Relaxed structures: Hg0.3125Zn0.25Mg0.4375Se/Hg0.625Cd0.375S on InP(001)

Each layer is strained to the substrate's lattice, and an alloy is one quasirandom cell.

Bulk Hg0.3125Zn0.25Mg0.4375Se, strained in its (001) plane (5 Hg, 7 Mg, 16 Se and 4 Zn atoms), relaxed in r2SCAN+rVV10:
32
Lattice="8.3226 0 0 0 8.3226 0 0 0 11.9902" pbc="T T T"
Mg 0 0.003 0.69
Mg 4.16 0.004 0.69
Zn 0.024 4.144 0.655
Hg 4.189 4.148 0.666
Se 1.975 4.175 2.115
Se 6.392 4.241 2.145
Se 2.081 0 2.167
Se 6.239 8.268 2.195
Hg 6.273 2.127 3.728
Hg 2.055 2.118 3.767
Hg 2.04 6.225 3.806
Mg 6.246 6.237 3.768
Se 4.206 6.102 5.333
Se 8.318 2.148 5.427
Se 4.17 2.182 5.355
Se 8.239 6.181 5.397
Mg 0.002 0.001 6.793
Zn 4.14 4.138 6.819
Zn 0.002 4.165 6.811
Hg 4.146 8.304 6.85
Se 2.07 4.1 8.204
Se 6.236 4.162 8.157
Se 6.339 -0.001 8.354
Se 1.983 0.053 8.389
Zn 2.051 2.125 9.72
Mg 6.28 2.138 9.722
Mg 2.044 6.186 9.727
Mg 6.281 6.187 9.724
Se 4.105 2.018 11.077
Se 4.165 6.317 11.117
Se 0.062 2.148 11.213
Se 0.001 6.171 11.26

A superlattice of the two layers (7 Cd, 26 Hg, 10 Mg, 24 S, 24 Se and 5 Zn atoms), relaxed in r2SCAN:
96
Lattice="8.3226 0 0 0 8.3226 0 0 0 35.6771" pbc="T T T"
Hg 4.187 4.174 0.725
Zn 8.306 4.163 0.676
Mg 8.295 8.314 0.741
Mg 4.184 8.322 0.761
Se 1.948 4.178 2.118
Se 6.386 4.244 2.19
Se 2.073 8.318 2.174
Se 6.245 8.228 2.259
Hg 6.269 2.109 3.735
Hg 2.047 2.115 3.757
Hg 2.037 6.227 3.804
Mg 6.266 6.208 3.814
Se 4.16 2.177 5.347
Se 4.203 6.094 5.327
Se 8.32 2.133 5.425
Se 8.257 6.17 5.414
Zn 0.004 4.143 6.803
Zn 4.139 4.134 6.801
Mg 0.021 8.317 6.782
Hg 4.153 8.296 6.831
Se 6.233 4.158 8.132
Se 2.073 4.1 8.182
Se 6.35 8.318 8.326
Se 1.993 0.047 8.37
Zn 2.048 2.128 9.68
Mg 6.271 2.134 9.672
Mg 2.056 6.182 9.692
Mg 6.28 6.183 9.68
Se 4.106 2.034 11.02
Se 4.171 6.317 11.067
Se 0.052 2.157 11.153
Se 0.004 6.162 11.202
Mg 0 0.008 12.584
Mg 4.162 0.024 12.594
Zn 0.026 4.144 12.596
Hg 4.192 4.154 12.607
Se 2.081 0.004 14.034
Se 1.979 4.171 14.059
Se 6.394 4.228 14.087
Se 6.242 8.264 14.058
Hg 6.26 2.086 15.63
Mg 6.25 6.264 15.642
Hg 2.068 2.084 15.67
Hg 2.056 6.261 15.702
Se 4.232 6.213 17.201
Se 8.237 6.254 17.238
Se 4.173 2.1 17.267
Se 8.318 2.062 17.304
Hg 4.174 8.302 18.843
Cd 4.161 4.18 18.879
Hg 8.313 4.175 18.886
Hg 0 8.299 18.924
S 2.09 4.174 20.338
S 6.22 4.168 20.357
S 2.104 8.307 20.357
S 6.226 8.314 20.379
Hg 2.083 2.083 21.821
Hg 6.232 2.084 21.839
Hg 2.084 6.237 21.856
Hg 6.232 6.237 21.857
S 0.001 2.095 23.31
S 4.153 2.084 23.328
S 4.158 6.243 23.347
S 8.32 6.232 23.328
Cd 4.164 0.008 24.778
Hg 8.311 0.008 24.79
Cd 4.169 4.158 24.782
Cd 8.314 4.158 24.788
S 2.094 0.005 26.243
S 2.083 4.164 26.219
S 6.239 4.164 26.247
S 6.218 0.005 26.267
Hg 2.101 2.093 27.715
Cd 6.231 2.091 27.709
Hg 2.101 6.239 27.713
Cd 6.231 6.24 27.707
S 4.178 2.103 29.203
S 8.314 2.097 29.154
S 4.178 6.229 29.205
S 8.314 6.236 29.155
Hg 0.005 0.007 30.609
Hg 4.16 0.006 30.67
Cd 4.15 4.165 30.68
Hg 8.321 4.166 30.652
S 2.056 0.012 32.127
S 6.27 0.007 32.12
S 2.077 4.16 32.14
S 6.234 4.165 32.128
Hg 2.039 2.085 33.631
Hg 6.278 2.087 33.601
Hg 2.039 6.249 33.61
Hg 6.28 6.248 33.6
S 4.164 6.339 35.026
S 4.171 2.002 35.053
S 8.316 6.183 35.15
S 8.305 2.137 35.173
